Relaxed structures from a DFT study of Y on Se's site in free-standing monolayer 2H-MoSe2

They can include metastable forms and reference structures, such as a clean host or a free molecule. Learned potentials proposed many of the starting structures, and made any amorphous part.

A slab (Mo36Se71Y, charge +2, net moment 1 μB), relaxed in r2SCAN+rVV10:
108
Lattice="19.822 0 0 -9.911 17.1663 0 0 0 19" pbc="T T F"
Se 0.002 1.916 7.429
Se 3.35 1.909 7.557
Se 16.476 1.908 7.556
Se -1.663 4.793 7.593
Se 1.667 4.791 7.594
Se -8.268 16.196 7.582
Se 8.274 16.196 7.582
Se 6.617 1.92 7.677
Se 9.913 1.915 7.693
Se 13.209 1.92 7.677
Se 4.971 4.777 7.676
Se 8.267 4.774 7.697
Se 11.56 4.775 7.697
Se 14.856 4.777 7.676
Se -3.316 7.623 7.685
Se 0.003 7.632 7.668
Se 3.321 7.622 7.685
Se 6.617 7.631 7.7
Se 9.913 7.632 7.705
Se 13.209 7.632 7.701
Se -4.963 10.486 7.698
Se -1.654 10.483 7.687
Se 1.659 10.483 7.686
Se 4.968 10.486 7.697
Se 8.265 10.487 7.698
Se 11.562 10.487 7.699
Se -6.616 13.345 7.677
Se -3.304 13.342 7.68
Se 0.003 13.345 7.685
Se 3.309 13.342 7.68
Se 6.622 13.345 7.676
Se 9.914 13.342 7.676
Se -4.944 16.203 7.654
Se -1.646 16.213 7.677
Se 1.651 16.213 7.677
Se 4.949 16.203 7.654
Mo 1.626 2.79 9.133
Mo 18.199 2.792 9.131
Mo 0.004 0.109 9.155
Mo 3.262 0.03 9.254
Mo 6.601 0.007 9.325
Mo 9.914 0.001 9.342
Mo 13.226 0.007 9.325
Mo 16.565 0.031 9.254
Mo 4.924 2.858 9.315
Mo 14.903 2.858 9.315
Mo 0.002 5.68 9.278
Mo 3.302 5.693 9.323
Mo 16.524 5.693 9.322
Mo -1.652 8.562 9.338
Mo 1.657 8.562 9.338
Mo -3.305 11.439 9.347
Mo 0.003 11.433 9.343
Mo 3.31 11.439 9.347
Mo -8.273 14.34 9.316
Mo -4.966 14.307 9.327
Mo -1.655 14.305 9.338
Mo 1.66 14.305 9.337
Mo 4.972 14.307 9.327
Mo 8.278 14.34 9.316
Mo 8.256 2.865 9.352
Mo 11.571 2.866 9.352
Mo 6.61 5.719 9.355
Mo 9.913 5.724 9.363
Mo 13.216 5.719 9.355
Mo 4.961 8.576 9.357
Mo 8.263 8.585 9.364
Mo 11.564 8.585 9.365
Mo 14.866 8.576 9.357
Mo 6.62 11.452 9.353
Mo 9.914 11.45 9.354
Mo 13.207 11.452 9.354
Se 3.18 1.891 10.933
Se 16.647 1.891 10.933
Se -1.6 4.656 10.939
Se 1.603 4.655 10.94
Se -5.001 16.238 10.949
Se 5.006 16.238 10.949
Se -8.322 16.34 10.916
Se 8.328 16.34 10.915
Se 6.577 1.907 10.987
Se 9.914 1.904 11.005
Se 13.25 1.907 10.987
Se 4.947 4.751 10.989
Se 8.259 4.764 11.018
Se 11.568 4.764 11.018
Se 14.88 4.751 10.989
Se -3.295 7.599 10.995
Se 0.003 7.579 10.971
Se 3.299 7.599 10.995
Se 6.608 7.626 11.02
Se 9.913 7.631 11.025
Se 13.218 7.626 11.02
Se -4.957 10.494 11.01
Se -1.649 10.475 10.999
Se 1.655 10.475 10.999
Se 4.961 10.494 11.009
Se 8.264 10.501 11.018
Se 11.563 10.501 11.019
Se -6.626 13.386 10.991
Se -3.313 13.359 10.994
Se 0.003 13.351 10.994
Se 3.318 13.359 10.994
Se 6.631 13.386 10.99
Se 9.914 13.383 10.986
Se -1.662 16.216 10.992
Se 1.668 16.216 10.992
Y -0.004 2.292 11.571

A slab (Mo36Se71Y, charge +2, net moment 1 μB), relaxed in r2SCAN+rVV10:
108
Lattice="19.822 0 0 -9.911 17.1663 0 0 0 19" pbc="T T F"
Se 0.014 1.915 7.425
Se 3.361 1.898 7.562
Se 16.492 1.922 7.568
Se -1.663 4.759 7.613
Se 1.674 4.822 7.561
Se -8.272 16.206 7.613
Se 4.935 16.201 7.644
Se 8.258 16.182 7.568
Se 6.622 1.919 7.679
Se 9.915 1.915 7.694
Se 13.209 1.92 7.673
Se 4.981 4.783 7.666
Se 8.276 4.778 7.698
Se 11.569 4.778 7.705
Se 14.866 4.779 7.692
Se -3.314 7.612 7.708
Se -0.009 7.633 7.675
Se 3.321 7.635 7.679
Se 6.625 7.639 7.698
Se 9.924 7.636 7.714
Se 13.217 7.632 7.72
Se -4.966 10.484 7.724
Se -1.666 10.482 7.702
Se 1.649 10.484 7.688
Se 4.965 10.489 7.694
Se 8.272 10.49 7.705
Se 11.567 10.49 7.72
Se -3.317 13.343 7.702
Se -0.012 13.344 7.693
Se 3.297 13.34 7.676
Se 6.616 13.339 7.674
Se 9.921 13.345 7.692
Se -6.627 13.351 7.708
Se -4.956 16.203 7.675
Se -1.658 16.212 7.688
Se 1.639 16.212 7.676
Mo 1.636 2.852 9.106
Mo 16.556 0.021 9.244
Mo -0.063 0.11 9.156
Mo -1.588 2.751 9.156
Mo 3.26 0.033 9.276
Mo 6.593 0.012 9.337
Mo 9.908 0.002 9.345
Mo 13.218 0.005 9.32
Mo 4.936 2.873 9.31
Mo 14.9 2.85 9.317
Mo -3.279 5.677 9.344
Mo 0.007 5.667 9.275
Mo 3.305 5.698 9.31
Mo 6.616 5.726 9.35
Mo 1.655 8.564 9.337
Mo 3.304 11.439 9.345
Mo -8.285 14.348 9.344
Mo 1.652 14.305 9.338
Mo 4.962 14.304 9.32
Mo 8.268 14.34 9.317
Mo 8.26 2.868 9.352
Mo 11.574 2.864 9.353
Mo 9.919 5.726 9.368
Mo 13.223 5.717 9.369
Mo -1.654 8.561 9.353
Mo 4.963 8.579 9.352
Mo 8.267 8.588 9.368
Mo 11.568 8.585 9.382
Mo 14.87 8.569 9.381
Mo -3.31 11.44 9.369
Mo -0.004 11.433 9.351
Mo 6.616 11.451 9.353
Mo 9.912 11.453 9.369
Mo 13.205 11.454 9.381
Mo -4.975 14.313 9.353
Mo -1.663 14.307 9.351
Se 3.2 1.92 10.931
Se 16.635 1.876 10.923
Se -1.561 4.599 10.944
Se 1.61 4.67 10.931
Se 4.995 16.235 10.941
Se 8.291 16.33 10.924
Se -8.36 16.375 10.945
Se 6.582 1.919 10.988
Se 9.915 1.906 11.007
Se 13.249 1.9 10.988
Se 14.889 4.738 11.001
Se 4.951 4.765 10.982
Se 8.26 4.768 11.018
Se 11.571 4.76 11.025
Se -3.283 7.584 11.017
Se 0.006 7.569 10.972
Se 3.301 7.6 10.988
Se 6.608 7.629 11.018
Se 9.912 7.63 11.034
Se 13.221 7.619 11.039
Se -4.956 10.489 11.034
Se -1.648 10.474 11.015
Se 1.653 10.473 11.001
Se 4.957 10.494 11.007
Se 8.256 10.501 11.025
Se 11.558 10.5 11.039
Se -6.635 13.391 11.017
Se -3.316 13.362 11.015
Se 0.001 13.351 11.001
Se 3.312 13.359 10.991
Se 6.618 13.384 10.988
Se 9.896 13.386 11.002
Se -5.004 16.247 10.972
Se -1.666 16.222 11.001
Se 1.663 16.216 10.991
Y 0.306 2.075 11.575

A slab (Mo36Se71Y, net moment 1 μB), relaxed in r2SCAN+rVV10:
108
Lattice="19.822 0 0 -9.911 17.1663 0 0 0 19" pbc="T T F"
Se 0.006 1.911 7.536
Se 3.371 1.88 7.633
Se 16.468 1.888 7.635
Se 1.662 4.836 7.636
Se 8.221 16.18 7.637
Se 13.204 1.913 7.75
Se -1.652 4.789 7.668
Se 4.974 4.778 7.736
Se -0.004 7.651 7.736
Se -8.241 16.202 7.668
Se -4.936 16.196 7.734
Se 4.918 16.19 7.715
Se 6.624 1.913 7.752
Se 9.914 1.91 7.771
Se 8.271 4.774 7.775
Se 11.567 4.773 7.78
Se 14.867 4.773 7.755
Se -3.31 7.622 7.769
Se 3.318 7.638 7.753
Se 6.619 7.637 7.775
Se 9.919 7.634 7.789
Se 13.217 7.632 7.788
Se -4.961 10.487 7.789
Se -1.661 10.491 7.772
Se 1.65 10.493 7.763
Se 4.96 10.49 7.772
Se 8.266 10.492 7.78
Se 11.566 10.492 7.789
Se -6.617 13.35 7.77
Se -3.307 13.342 7.772
Se -0.008 13.346 7.768
Se 3.292 13.339 7.756
Se 6.608 13.34 7.751
Se 9.916 13.35 7.756
Se -1.649 16.208 7.762
Se 1.636 16.207 7.756
Mo 19.773 0.057 9.22
Mo 18.188 2.788 9.218
Mo 1.665 2.862 9.183
Mo 3.298 0.022 9.336
Mo 16.515 -0.001 9.319
Mo 0.014 5.703 9.337
Mo 6.603 0.002 9.406
Mo 9.908 -0.001 9.422
Mo 14.892 2.849 9.382
Mo 4.939 2.866 9.376
Mo 8.26 2.862 9.426
Mo 11.57 2.859 9.427
Mo -3.281 5.688 9.397
Mo 3.3 5.703 9.377
Mo 6.609 5.723 9.422
Mo 9.917 5.723 9.441
Mo 13.225 5.716 9.434
Mo -4.949 8.574 9.443
Mo -1.651 8.572 9.417
Mo 1.652 8.576 9.407
Mo 4.958 8.582 9.427
Mo 8.264 8.587 9.441
Mo 11.567 8.586 9.449
Mo -3.306 11.442 9.438
Mo -0.002 11.438 9.426
Mo 3.302 11.441 9.423
Mo -6.611 11.454 9.444
Mo 6.61 11.451 9.428
Mo 9.911 11.457 9.435
Mo -8.276 14.342 9.397
Mo -4.963 14.31 9.416
Mo -1.657 14.305 9.426
Mo 1.649 14.302 9.418
Mo 4.952 14.303 9.397
Mo 8.263 14.335 9.384
Mo 3.3 17.164 9.397
Se 3.198 1.914 10.991
Se 16.63 1.875 10.99
Se -1.572 4.632 10.998
Se 1.606 4.67 10.991
Se 4.938 4.757 11.048
Se 0.005 7.583 11.039
Se -4.991 16.239 11.039
Se 4.979 16.226 11.024
Se 8.289 16.329 10.99
Se -8.334 16.353 10.997
Se 6.576 1.913 11.057
Se 9.913 1.904 11.082
Se 13.249 1.9 11.058
Se 14.898 4.739 11.06
Se 8.254 4.765 11.088
Se 11.574 4.76 11.092
Se -3.281 7.587 11.075
Se 3.294 7.597 11.058
Se 6.603 7.626 11.088
Se 9.913 7.63 11.102
Se 13.225 7.62 11.1
Se -4.955 10.491 11.097
Se -1.649 10.476 11.084
Se 1.651 10.476 11.077
Se 4.955 10.493 11.083
Se 8.258 10.505 11.093
Se 11.56 10.504 11.101
Se -6.632 13.393 11.075
Se -3.314 13.36 11.084
Se -0.001 13.35 11.079
Se 3.309 13.356 11.07
Se 6.62 13.386 11.059
Se 9.903 13.395 11.062
Se -1.664 16.218 11.076
Se 1.659 16.214 11.07
Y 0.148 2.011 11.464

A slab (Mo36Se71Y, charge +1, net moment 2 μB), relaxed in r2SCAN+rVV10:
108
Lattice="19.822 0 0 -9.911 17.1663 0 0 0 19" pbc="T T F"
Se 0 1.907 7.483
Se 3.343 1.899 7.618
Se 16.481 1.901 7.618
Se -1.665 4.804 7.618
Se 1.665 4.805 7.618
Se -8.233 16.183 7.62
Se 8.236 16.184 7.618
Se 6.612 1.918 7.732
Se 9.912 1.915 7.749
Se 13.21 1.918 7.73
Se 4.966 4.774 7.725
Se 14.858 4.774 7.724
Se -3.315 7.628 7.731
Se 3.316 7.627 7.731
Se 0 7.65 7.704
Se -4.962 10.487 7.75
Se -1.657 10.493 7.735
Se 1.657 10.493 7.735
Se 4.962 10.487 7.749
Se -6.615 13.342 7.732
Se -3.304 13.346 7.736
Se 3.304 13.345 7.734
Se 6.615 13.342 7.73
Se 9.912 13.34 7.725
Se 0 13.351 7.738
Se -4.937 16.202 7.705
Se -1.647 16.216 7.735
Se 1.647 16.215 7.734
Se 4.937 16.201 7.703
Se 8.263 4.772 7.752
Se 11.56 4.772 7.752
Se 6.613 7.63 7.753
Se 9.912 7.629 7.76
Se 13.21 7.63 7.752
Se 8.262 10.486 7.753
Se 11.562 10.486 7.753
Mo 0 0.057 9.177
Mo -1.602 2.833 9.177
Mo 1.605 2.833 9.174
Mo 3.279 0.015 9.306
Mo 16.544 0.014 9.304
Mo -0.001 5.692 9.305
Mo 6.599 0.006 9.381
Mo 9.911 0.003 9.399
Mo 13.224 0.006 9.379
Mo 4.923 2.861 9.363
Mo 8.253 2.863 9.406
Mo 11.571 2.863 9.405
Mo 14.9 2.86 9.362
Mo -3.286 5.694 9.362
Mo 3.287 5.693 9.363
Mo 6.603 5.719 9.405
Mo 9.912 5.722 9.416
Mo 13.22 5.719 9.404
Mo -1.653 8.573 9.38
Mo 1.653 8.572 9.38
Mo 4.954 8.575 9.406
Mo 8.26 8.583 9.416
Mo 11.563 8.583 9.416
Mo 14.868 8.575 9.406
Mo -3.306 11.442 9.399
Mo 0 11.439 9.393
Mo 3.306 11.443 9.398
Mo 6.613 11.449 9.405
Mo 13.21 11.449 9.407
Mo 9.911 11.45 9.405
Mo -8.275 14.334 9.364
Mo -4.965 14.31 9.381
Mo -1.655 14.307 9.394
Mo 1.656 14.307 9.393
Mo 4.965 14.31 9.379
Mo 8.276 14.334 9.362
Se 3.168 1.901 10.969
Se 6.569 1.91 11.039
Se 13.254 1.909 11.038
Se 16.656 1.9 10.967
Se -1.578 4.653 10.969
Se 1.577 4.653 10.968
Se 4.929 4.753 11.035
Se 14.894 4.752 11.034
Se -3.286 7.594 11.039
Se 0 7.582 11.006
Se 3.287 7.594 11.038
Se -1.65 10.477 11.048
Se 1.651 10.476 11.047
Se -6.629 13.384 11.04
Se -3.314 13.359 11.048
Se 0.001 13.351 11.049
Se 3.315 13.36 11.047
Se 6.629 13.385 11.038
Se 9.91 13.382 11.035
Se -4.996 16.237 11.008
Se -1.664 16.218 11.048
Se 1.665 16.218 11.047
Se 4.997 16.236 11.005
Se -8.322 16.335 10.97
Se 8.322 16.336 10.966
Se 9.912 1.906 11.06
Se 8.252 4.765 11.069
Se 11.572 4.764 11.068
Se 6.601 7.624 11.068
Se 9.911 7.629 11.076
Se 13.222 7.624 11.069
Se -4.954 10.49 11.061
Se 4.955 10.491 11.06
Se 8.26 10.499 11.068
Se 11.562 10.499 11.069
Y 0.019 1.909 11.517

A slab (Mo36Se71Y, charge +1), relaxed in r2SCAN+rVV10:
108
Lattice="19.822 0 0 -9.911 17.1663 0 0 0 19" pbc="T T F"
Se 0.017 1.918 7.48
Se 3.377 1.882 7.591
Se 16.479 1.91 7.59
Se 1.667 4.844 7.593
Se 8.244 16.177 7.591
Se 6.627 1.916 7.703
Se 9.916 1.913 7.717
Se 13.204 1.917 7.697
Se -1.648 4.745 7.662
Se 4.985 4.785 7.681
Se 8.282 4.779 7.721
Se 11.575 4.779 7.733
Se 14.875 4.777 7.725
Se -3.308 7.605 7.746
Se -0.011 7.636 7.704
Se 3.321 7.642 7.703
Se 6.628 7.643 7.722
Se 9.929 7.64 7.744
Se -1.669 10.481 7.738
Se 1.644 10.486 7.715
Se 4.963 10.492 7.717
Se 8.275 10.496 7.733
Se -3.32 13.341 7.737
Se -0.018 13.341 7.72
Se 3.289 13.336 7.699
Se 6.611 13.337 7.697
Se -6.631 13.36 7.746
Se 9.922 13.355 7.725
Se -8.279 16.228 7.662
Se -4.954 16.199 7.702
Se -1.659 16.207 7.715
Se 1.631 16.207 7.699
Se 4.92 16.192 7.66
Se 13.222 7.633 7.755
Se -4.966 10.485 7.761
Se 11.569 10.496 7.755
Mo 1.676 2.873 9.136
Mo 19.703 0.109 9.198
Mo 18.201 2.704 9.197
Mo 3.286 0.04 9.307
Mo 13.209 -0.001 9.34
Mo 16.531 0.007 9.265
Mo 14.894 2.841 9.342
Mo 4.947 2.88 9.328
Mo 0.025 5.686 9.308
Mo 3.317 5.705 9.328
Mo 4.953 14.3 9.34
Mo 8.256 14.338 9.343
Mo 6.596 0.008 9.363
Mo 9.905 0 9.369
Mo 8.265 2.867 9.374
Mo 11.572 2.861 9.377
Mo -3.275 5.672 9.378
Mo 6.619 5.729 9.37
Mo 9.923 5.727 9.394
Mo 13.228 5.714 9.4
Mo -4.947 8.568 9.416
Mo -1.651 8.562 9.388
Mo 1.654 8.569 9.363
Mo 4.964 8.585 9.374
Mo 8.269 8.591 9.394
Mo 11.57 8.588 9.414
Mo -3.31 11.44 9.405
Mo -0.005 11.434 9.382
Mo 3.301 11.439 9.369
Mo -6.616 11.459 9.416
Mo 6.613 11.452 9.377
Mo 9.911 11.459 9.4
Mo -4.973 14.316 9.387
Mo -1.663 14.306 9.382
Mo 1.646 14.301 9.362
Mo -8.288 14.356 9.377
Se 3.223 1.93 10.957
Se 6.585 1.922 11.008
Se 9.914 1.904 11.03
Se 13.242 1.893 11.011
Se 16.609 1.852 10.959
Se -1.554 4.583 10.97
Se 1.634 4.688 10.958
Se 14.894 4.729 11.03
Se 4.957 4.768 11.001
Se 8.261 4.768 11.038
Se 11.572 4.757 11.05
Se 0.011 7.576 11.005
Se 3.306 7.603 11.009
Se 6.609 7.63 11.038
Se -1.647 10.474 11.049
Se 1.654 10.474 11.029
Se 4.955 10.494 11.031
Se -6.639 13.4 11.05
Se -3.315 13.364 11.048
Se 0 13.351 11.03
Se 3.307 13.356 11.014
Se 6.609 13.382 11.011
Se 9.891 13.396 11.03
Se -4.996 16.248 11.004
Se -1.665 16.222 11.028
Se 1.658 16.213 11.014
Se 4.978 16.225 10.964
Se 8.258 16.318 10.958
Se -8.37 16.393 10.968
Se -3.278 7.578 11.05
Se 9.913 7.63 11.06
Se 13.223 7.617 11.07
Se -4.956 10.49 11.068
Se 8.254 10.504 11.05
Se 11.556 10.504 11.07
Y 0.328 2.113 11.52

A slab (Mo36Se71Y, charge +1), relaxed in HSE06:
108
Lattice="19.6876 0 0 -9.8438 17.05 0 0 0 19" pbc="T T F"
Se 0.015 1.903 7.487
Se 3.354 1.867 7.59
Se 16.37 1.9 7.588
Se 1.654 4.813 7.59
Se 8.19 16.07 7.589
Se 6.58 1.903 7.695
Se 9.848 1.899 7.707
Se 13.115 1.904 7.689
Se -1.639 4.71 7.659
Se 8.224 4.746 7.711
Se 11.496 4.746 7.722
Se 14.773 4.744 7.716
Se 4.95 4.753 7.676
Se -3.286 7.552 7.735
Se -0.011 7.584 7.696
Se 3.297 7.589 7.695
Se 6.582 7.591 7.711
Se 9.861 7.587 7.731
Se 13.132 7.58 7.742
Se -4.933 10.413 7.748
Se -1.658 10.41 7.726
Se 1.632 10.414 7.705
Se 4.928 10.421 7.707
Se 8.217 10.424 7.722
Se 11.49 10.424 7.742
Se 3.265 13.246 7.69
Se 6.566 13.248 7.689
Se -6.587 13.269 7.735
Se -3.298 13.251 7.726
Se -0.018 13.25 7.71
Se 9.854 13.264 7.716
Se -8.224 16.117 7.658
Se -4.922 16.09 7.696
Se -1.649 16.098 7.705
Se 1.619 16.097 7.69
Se 4.886 16.082 7.652
Mo 1.666 2.856 9.13
Mo 19.57 0.102 9.193
Mo 18.076 2.688 9.193
Mo 3.263 0.036 9.297
Mo 6.551 0.007 9.348
Mo 13.118 -0.001 9.325
Mo 16.415 0.005 9.253
Mo 14.791 2.824 9.33
Mo 4.915 2.862 9.317
Mo 0.022 5.649 9.297
Mo 3.295 5.667 9.317
Mo 1.641 8.511 9.348
Mo 1.634 14.204 9.345
Mo 4.917 14.203 9.325
Mo 8.2 14.239 9.33
Mo 9.837 0 9.352
Mo 8.209 2.848 9.357
Mo 11.493 2.842 9.36
Mo 16.431 5.633 9.364
Mo 6.574 5.69 9.354
Mo 9.855 5.687 9.375
Mo 13.136 5.675 9.381
Mo -4.915 8.51 9.396
Mo -1.641 8.504 9.371
Mo 4.93 8.527 9.357
Mo 8.212 8.532 9.375
Mo 11.491 8.529 9.393
Mo -6.572 11.38 9.396
Mo -3.288 11.363 9.386
Mo -0.006 11.356 9.364
Mo 3.278 11.361 9.352
Mo 6.567 11.374 9.36
Mo 9.843 11.381 9.381
Mo -4.94 14.218 9.37
Mo -1.652 14.208 9.364
Mo 11.454 14.255 9.363
Se 16.491 1.837 10.941
Se 3.207 1.916 10.94
Se 1.622 4.662 10.94
Se 4.94 16.113 10.943
Se 8.196 16.205 10.94
Se 6.544 1.908 10.987
Se 9.847 1.891 11.007
Se 13.15 1.88 10.988
Se -1.549 4.562 10.951
Se 4.925 4.738 10.981
Se 8.206 4.737 11.014
Se 11.492 4.725 11.025
Se 14.788 4.698 11.009
Se -3.259 7.53 11.026
Se 0.009 7.529 10.984
Se 3.284 7.554 10.987
Se 6.564 7.58 11.014
Se 9.845 7.578 11.033
Se 13.131 7.566 11.043
Se -4.924 10.418 11.041
Se -1.637 10.404 11.023
Se 1.642 10.404 11.005
Se 4.921 10.424 11.007
Se 8.197 10.432 11.025
Se 11.477 10.431 11.043
Se -6.593 13.304 11.026
Se -3.292 13.271 11.023
Se -0.001 13.26 11.006
Se 3.283 13.265 10.991
Se 6.562 13.29 10.988
Se 9.822 13.3 11.009
Se -4.96 16.135 10.983
Se -1.653 16.111 11.005
Se 1.645 16.102 10.991
Se -8.308 16.27 10.95
Y 0.339 2.092 11.513

A slab (Mo36Se71Y, charge +1), relaxed in HSE06:
108
Lattice="19.6876 0 0 -9.8438 17.05 0 0 0 19" pbc="T T F"
Se 0 1.893 7.491
Se 3.286 1.898 7.635
Se 16.402 1.898 7.635
Se -1.66 4.774 7.595
Se 1.661 4.775 7.593
Se -8.154 16.062 7.595
Se 8.155 16.063 7.595
Se 6.553 1.911 7.728
Se 9.844 1.907 7.743
Se 13.135 1.911 7.728
Se 4.928 4.734 7.714
Se 8.204 4.735 7.74
Se 11.484 4.736 7.74
Se 14.76 4.734 7.714
Se -3.293 7.584 7.7
Se 0 7.613 7.672
Se 3.294 7.585 7.7
Se 6.566 7.571 7.728
Se 9.844 7.568 7.736
Se 13.121 7.571 7.728
Se -4.925 10.417 7.718
Se -1.645 10.436 7.703
Se 1.645 10.436 7.703
Se 4.926 10.417 7.718
Se 8.203 10.405 7.721
Se 11.485 10.405 7.721
Se -6.564 13.247 7.704
Se 6.565 13.247 7.704
Se 9.844 13.238 7.688
Se -3.28 13.267 7.712
Se 0 13.276 7.716
Se 3.281 13.266 7.711
Se -4.907 16.104 7.694
Se -1.638 16.118 7.725
Se 1.638 16.118 7.724
Se 4.907 16.104 7.694
Mo 0.001 0.004 9.139
Mo -1.548 2.866 9.181
Mo 1.549 2.867 9.18
Mo 3.248 0.002 9.293
Mo 16.44 0.003 9.293
Mo -3.259 5.67 9.335
Mo 0 5.668 9.27
Mo 3.26 5.671 9.334
Mo -1.643 8.528 9.34
Mo 1.643 8.528 9.34
Mo 8.224 14.218 9.326
Mo 11.464 14.217 9.326
Mo 6.549 0.011 9.367
Mo 9.844 0.008 9.383
Mo 13.139 0.011 9.366
Mo 4.877 2.845 9.356
Mo 8.191 2.845 9.391
Mo 11.497 2.846 9.391
Mo 14.812 2.845 9.356
Mo 6.554 5.681 9.382
Mo 9.844 5.681 9.393
Mo 13.134 5.681 9.382
Mo -4.919 8.52 9.369
Mo 4.92 8.521 9.369
Mo 8.202 8.52 9.382
Mo 11.486 8.52 9.382
Mo -3.284 11.372 9.363
Mo 0 11.372 9.357
Mo 3.284 11.372 9.363
Mo 6.567 11.365 9.368
Mo 9.844 11.362 9.365
Mo 13.121 11.365 9.368
Mo -4.932 14.215 9.352
Mo -1.646 14.217 9.368
Mo 1.646 14.217 9.368
Mo 4.932 14.215 9.352
Se -1.562 4.67 10.94
Se 1.563 4.67 10.939
Se -8.259 16.181 10.941
Se 8.261 16.184 10.94
Se 3.115 1.894 10.951
Se 6.517 1.9 11.02
Se 9.844 1.897 11.037
Se 13.171 1.9 11.02
Se 16.573 1.894 10.95
Se 4.886 4.733 11.008
Se 8.192 4.737 11.041
Se 11.496 4.737 11.041
Se 14.802 4.733 11.008
Se -3.261 7.56 10.998
Se 0 7.551 10.959
Se 3.261 7.56 10.998
Se 6.552 7.577 11.031
Se 9.844 7.579 11.038
Se 13.136 7.577 11.03
Se -4.919 10.421 11.016
Se -1.639 10.415 11.004
Se 1.639 10.415 11.004
Se 4.92 10.421 11.016
Se 8.203 10.423 11.024
Se 11.485 10.423 11.024
Se -6.583 13.28 10.996
Se -3.293 13.27 11.012
Se 0 13.265 11.013
Se 3.294 13.27 11.011
Se 6.584 13.281 10.996
Se 9.844 13.271 10.991
Se -4.964 16.122 10.983
Se -1.654 16.11 11.023
Se 1.654 16.11 11.022
Se 4.964 16.122 10.982
Y 0.009 1.595 11.509

A slab (Mo36Se71Y, net moment 1 μB), relaxed in HSE06:
108
Lattice="19.6876 0 0 -9.8438 17.05 0 0 0 19" pbc="T T F"
Se 0.005 1.898 7.544
Se 3.35 1.866 7.631
Se 16.356 1.876 7.634
Se 1.65 4.807 7.634
Se 8.165 16.072 7.636
Se 6.578 1.901 7.742
Se 13.115 1.9 7.741
Se 4.939 4.746 7.729
Se 14.766 4.74 7.747
Se -1.642 4.757 7.666
Se -0.004 7.597 7.73
Se 3.294 7.586 7.743
Se 3.269 13.249 7.745
Se 6.563 13.251 7.741
Se 9.848 13.261 7.748
Se -8.186 16.092 7.664
Se -4.905 16.088 7.728
Se 1.624 16.097 7.744
Se 4.884 16.081 7.707
Se 9.846 1.897 7.759
Se 8.215 4.741 7.761
Se 11.489 4.741 7.766
Se -3.288 7.569 7.76
Se 6.573 7.585 7.761
Se 9.852 7.583 7.774
Se 13.127 7.58 7.774
Se -4.928 10.416 7.776
Se -1.65 10.419 7.76
Se 1.638 10.421 7.752
Se 4.926 10.42 7.759
Se 8.209 10.422 7.766
Se 11.487 10.421 7.774
Se -6.573 13.26 7.759
Se -3.285 13.252 7.76
Se -0.009 13.255 7.756
Se -1.639 16.099 7.751
Mo 19.64 0.051 9.215
Mo 1.66 2.847 9.178
Mo 18.061 2.773 9.213
Mo 3.276 0.02 9.326
Mo 0.013 5.666 9.328
Mo 6.554 17.047 9.31
Mo 6.559 0.003 9.39
Mo 9.84 -0.001 9.403
Mo 4.909 2.848 9.363
Mo 8.204 2.844 9.407
Mo 11.491 2.84 9.408
Mo 14.788 2.832 9.37
Mo -3.263 5.652 9.384
Mo 3.281 5.667 9.363
Mo 6.566 5.685 9.403
Mo 9.849 5.685 9.419
Mo 13.134 5.678 9.415
Mo -4.917 8.517 9.423
Mo -1.641 8.515 9.4
Mo 1.641 8.518 9.391
Mo 4.925 8.525 9.407
Mo 8.207 8.529 9.419
Mo 11.488 8.528 9.427
Mo -6.567 11.376 9.423
Mo -3.284 11.365 9.418
Mo -0.003 11.361 9.407
Mo 3.279 11.363 9.404
Mo 6.565 11.373 9.409
Mo 9.844 11.378 9.416
Mo -8.22 14.242 9.384
Mo -4.929 14.213 9.399
Mo -1.646 14.208 9.407
Mo 1.636 14.205 9.399
Mo 4.917 14.206 9.381
Mo 8.206 14.234 9.37
Mo 3.276 17.047 9.38
Se 3.185 1.9 10.975
Se 6.536 1.9 11.034
Se 13.155 1.887 11.035
Se 16.508 1.861 10.974
Se -1.566 4.61 10.983
Se 1.599 4.647 10.975
Se 4.909 4.727 11.026
Se 14.792 4.709 11.039
Se 0.005 7.536 11.018
Se 3.274 7.55 11.035
Se 3.284 13.265 11.045
Se 6.572 13.292 11.035
Se 9.835 13.299 11.039
Se -4.954 16.127 11.017
Se 1.645 16.103 11.045
Se 4.94 16.113 11.003
Se -8.272 16.232 10.981
Se 8.226 16.211 10.973
Se 9.846 1.892 11.056
Se 8.2 4.734 11.06
Se 11.494 4.729 11.065
Se -3.262 7.54 11.051
Se 6.56 7.576 11.061
Se 9.845 7.579 11.073
Se 13.133 7.569 11.073
Se -4.922 10.419 11.07
Se -1.639 10.406 11.059
Se 1.64 10.406 11.051
Se 4.921 10.422 11.056
Se 8.202 10.432 11.065
Se 11.481 10.431 11.073
Se -6.585 13.297 11.051
Se -3.291 13.269 11.058
Se -0.002 13.26 11.053
Se -1.652 16.108 11.051
Y 0.16 2.007 11.456
